Relaxed structures from a DFT study of CH3CH adsorbed on Rh(111)

They can include metastable forms and reference structures, such as a clean host or a free molecule. Learned potentials proposed many of the starting structures, and made any amorphous part.

A slab (C2H4Rh64), relaxed in rev-vdW-DF2 with the first 32 atoms held:
70
Lattice="10.7803 0 0 -5.3901 9.336 0 0 0 22.5" pbc="T T F"
Rh 0 1.556 6
Rh 2.695 1.556 6
Rh 5.39 1.556 6
Rh 8.085 1.556 6
Rh -1.347 3.89 6
Rh 1.347 3.89 6
Rh 4.043 3.89 6
Rh 6.738 3.89 6
Rh -2.695 6.224 6
Rh 0 6.224 6
Rh 2.695 6.224 6
Rh 5.39 6.224 6
Rh -4.043 8.558 6
Rh -1.348 8.558 6
Rh 1.348 8.558 6
Rh 4.043 8.558 6
Rh 1.347 0.778 8.2
Rh 4.043 0.778 8.2
Rh 6.738 0.778 8.2
Rh 9.433 0.778 8.2
Rh 0 3.112 8.2
Rh 2.695 3.112 8.2
Rh 5.39 3.112 8.2
Rh 8.085 3.112 8.2
Rh -1.347 5.446 8.2
Rh 1.347 5.446 8.2
Rh 4.043 5.446 8.2
Rh 6.738 5.446 8.2
Rh -2.695 7.78 8.2
Rh 0 7.78 8.2
Rh 2.695 7.78 8.2
Rh 5.39 7.78 8.2
Rh 0.001 0.006 10.373
Rh 2.699 0.006 10.374
Rh 5.378 0.007 10.363
Rh 8.08 0.004 10.364
Rh 1.351 2.339 10.371
Rh 4.034 2.335 10.361
Rh 6.727 2.341 10.364
Rh 9.432 2.333 10.369
Rh 0 4.668 10.361
Rh 2.69 4.66 10.365
Rh 5.389 4.66 10.37
Rh 8.079 4.67 10.361
Rh -1.352 7.009 10.362
Rh 1.343 7.005 10.367
Rh 4.039 7.003 10.367
Rh 6.731 7.01 10.365
Rh 8.075 1.559 12.536
Rh -1.355 3.897 12.528
Rh 1.303 3.932 12.53
Rh 6.766 3.912 12.529
Rh -2.701 6.23 12.526
Rh -0.006 6.231 12.529
Rh 2.694 6.227 12.534
Rh 5.379 6.227 12.533
Rh -1.339 8.519 12.531
Rh 1.34 8.566 12.535
Rh 4.021 8.555 12.533
Rh 5.425 1.541 12.616
Rh -0.031 1.577 12.563
Rh 2.686 1.56 12.632
Rh 4.038 3.933 12.618
Rh -4.045 8.537 12.56
H 1.293 0.76 13.572
C 4.068 2.351 13.816
C 4.091 2.367 15.306
H 4.096 1.338 15.701
H 3.201 2.886 15.698
H 4.99 2.887 15.675

A slab (C2H4Rh64), relaxed in rev-vdW-DF2 with the first 32 atoms held:
70
Lattice="10.7803 0 0 -5.3901 9.336 0 0 0 22.5" pbc="T T F"
Rh 0 1.556 6
Rh 2.695 1.556 6
Rh 5.39 1.556 6
Rh 8.085 1.556 6
Rh -1.347 3.89 6
Rh 1.347 3.89 6
Rh 4.043 3.89 6
Rh 6.738 3.89 6
Rh -2.695 6.224 6
Rh 0 6.224 6
Rh 2.695 6.224 6
Rh 5.39 6.224 6
Rh -4.043 8.558 6
Rh -1.348 8.558 6
Rh 1.348 8.558 6
Rh 4.043 8.558 6
Rh 1.347 0.778 8.2
Rh 4.043 0.778 8.2
Rh 6.738 0.778 8.2
Rh 9.433 0.778 8.2
Rh 0 3.112 8.2
Rh 2.695 3.112 8.2
Rh 5.39 3.112 8.2
Rh 8.085 3.112 8.2
Rh -1.347 5.446 8.2
Rh 1.347 5.446 8.2
Rh 4.043 5.446 8.2
Rh 6.738 5.446 8.2
Rh -2.695 7.78 8.2
Rh 0 7.78 8.2
Rh 2.695 7.78 8.2
Rh 5.39 7.78 8.2
Rh 2.691 0.007 10.365
Rh 8.074 0.005 10.365
Rh 10.772 0.005 10.363
Rh 1.346 2.339 10.365
Rh 4.047 2.33 10.366
Rh 6.728 2.34 10.369
Rh 9.423 2.341 10.365
Rh -2.696 4.674 10.356
Rh -0.002 4.674 10.368
Rh 2.709 4.66 10.403
Rh 5.396 4.666 10.366
Rh -1.353 7.005 10.368
Rh 1.341 7.001 10.368
Rh 4.037 7.001 10.365
Rh 6.729 7.002 10.365
Rh -0.005 9.334 10.356
Rh 2.645 1.545 12.532
Rh 8.108 1.543 12.533
Rh -0.014 1.566 12.529
Rh -1.385 3.897 12.532
Rh 1.313 3.9 12.534
Rh -2.718 6.22 12.529
Rh -0.019 6.235 12.535
Rh 2.669 6.249 12.534
Rh 5.375 6.273 12.532
Rh -4.048 8.561 12.527
Rh -1.355 8.579 12.529
Rh 1.323 8.587 12.532
Rh 4.027 8.565 12.529
Rh 5.373 1.569 12.628
Rh 3.997 3.916 12.603
Rh 6.718 3.898 12.629
C 5.462 3.07 13.984
H 4.404 3.682 14.259
H 6.875 2.249 15.395
C 5.925 2.801 15.4
H 5.175 2.204 15.947
H 6.072 3.748 15.947

A slab (C2H4Rh64), relaxed in rev-vdW-DF2 with the first 32 atoms held:
70
Lattice="10.7803 0 0 -5.3901 9.336 0 0 0 22.5" pbc="T T F"
Rh 0 1.556 6
Rh 2.695 1.556 6
Rh 5.39 1.556 6
Rh 8.085 1.556 6
Rh -1.347 3.89 6
Rh 1.347 3.89 6
Rh 4.043 3.89 6
Rh 6.738 3.89 6
Rh -2.695 6.224 6
Rh 0 6.224 6
Rh 2.695 6.224 6
Rh 5.39 6.224 6
Rh -4.043 8.558 6
Rh -1.348 8.558 6
Rh 1.348 8.558 6
Rh 4.043 8.558 6
Rh 1.347 0.778 8.2
Rh 4.043 0.778 8.2
Rh 6.738 0.778 8.2
Rh 9.433 0.778 8.2
Rh 0 3.112 8.2
Rh 2.695 3.112 8.2
Rh 5.39 3.112 8.2
Rh 8.085 3.112 8.2
Rh -1.347 5.446 8.2
Rh 1.347 5.446 8.2
Rh 4.043 5.446 8.2
Rh 6.738 5.446 8.2
Rh -2.695 7.78 8.2
Rh 0 7.78 8.2
Rh 2.695 7.78 8.2
Rh 5.39 7.78 8.2
Rh -0.001 0.001 10.358
Rh 2.685 0.005 10.369
Rh 5.382 0 10.37
Rh 8.088 0.007 10.366
Rh 1.347 2.325 10.369
Rh 4.035 2.334 10.363
Rh 6.736 2.335 10.362
Rh 9.428 2.328 10.366
Rh -2.699 4.675 10.37
Rh -0.005 4.669 10.366
Rh 2.688 4.672 10.364
Rh 5.386 4.675 10.363
Rh -1.357 7.008 10.369
Rh 1.344 7.006 10.366
Rh 4.05 7.007 10.369
Rh 6.728 7.009 10.369
Rh 2.719 1.592 12.531
Rh 5.38 1.562 12.528
Rh 8.039 1.582 12.529
Rh -1.349 3.893 12.534
Rh 1.336 3.893 12.535
Rh 4.032 3.896 12.526
Rh 6.727 3.896 12.528
Rh 0.005 6.221 12.534
Rh 2.687 6.233 12.535
Rh 5.371 6.185 12.531
Rh 1.345 8.558 12.534
Rh -0.016 1.596 12.619
Rh -2.702 6.204 12.559
Rh -4.044 8.559 12.634
Rh -1.333 8.574 12.56
Rh 4 8.552 12.619
H -2.679 7.771 13.583
C 10.752 0.016 13.822
C 10.728 0.03 15.312
H 0.838 0.549 15.705
H 9.829 0.549 15.683
H 5.334 8.336 15.705

A slab (C2H4Rh64), relaxed in rev-vdW-DF2 with the first 32 atoms held:
70
Lattice="10.7803 0 0 -5.3901 9.336 0 0 0 22.5" pbc="T T F"
Rh 0 1.556 6
Rh 2.695 1.556 6
Rh 5.39 1.556 6
Rh 8.085 1.556 6
Rh -1.347 3.89 6
Rh 1.347 3.89 6
Rh 4.043 3.89 6
Rh 6.738 3.89 6
Rh -2.695 6.224 6
Rh 0 6.224 6
Rh 2.695 6.224 6
Rh 5.39 6.224 6
Rh -4.043 8.558 6
Rh -1.348 8.558 6
Rh 1.348 8.558 6
Rh 4.043 8.558 6
Rh 1.347 0.778 8.2
Rh 4.043 0.778 8.2
Rh 6.738 0.778 8.2
Rh 9.433 0.778 8.2
Rh 0 3.112 8.2
Rh 2.695 3.112 8.2
Rh 5.39 3.112 8.2
Rh 8.085 3.112 8.2
Rh -1.347 5.446 8.2
Rh 1.347 5.446 8.2
Rh 4.043 5.446 8.2
Rh 6.738 5.446 8.2
Rh -2.695 7.78 8.2
Rh 0 7.78 8.2
Rh 2.695 7.78 8.2
Rh 5.39 7.78 8.2
Rh 0 0.001 10.369
Rh 5.38 0.002 10.365
Rh 8.081 0.004 10.361
Rh 1.342 2.337 10.363
Rh 4.04 2.336 10.367
Rh 6.744 2.338 10.37
Rh 9.422 2.339 10.364
Rh -0.012 4.675 10.363
Rh 2.69 4.67 10.367
Rh 5.394 4.676 10.365
Rh 8.08 4.675 10.361
Rh -1.351 6.995 10.374
Rh 1.339 7.003 10.362
Rh 4.043 7.002 10.361
Rh 6.735 6.997 10.371
Rh -2.7 9.332 10.373
Rh 8.08 1.52 12.529
Rh -0.008 1.563 12.536
Rh 2.687 1.575 12.533
Rh 5.382 1.564 12.532
Rh 1.337 3.892 12.535
Rh 4.04 3.889 12.534
Rh 0.038 6.236 12.531
Rh 2.686 6.225 12.528
Rh 5.331 6.241 12.53
Rh 1.34 8.56 12.525
Rh 4.033 8.561 12.528
Rh -1.318 3.868 12.616
Rh 6.698 3.872 12.618
Rh -2.703 6.229 12.631
Rh -4.076 8.574 12.564
Rh -1.331 8.571 12.561
H -2.707 7.835 13.572
C 8.083 4.637 13.816
C 8.08 4.612 15.306
H 8.091 3.573 15.677
H -1.812 5.132 15.701
H 7.18 5.113 15.697
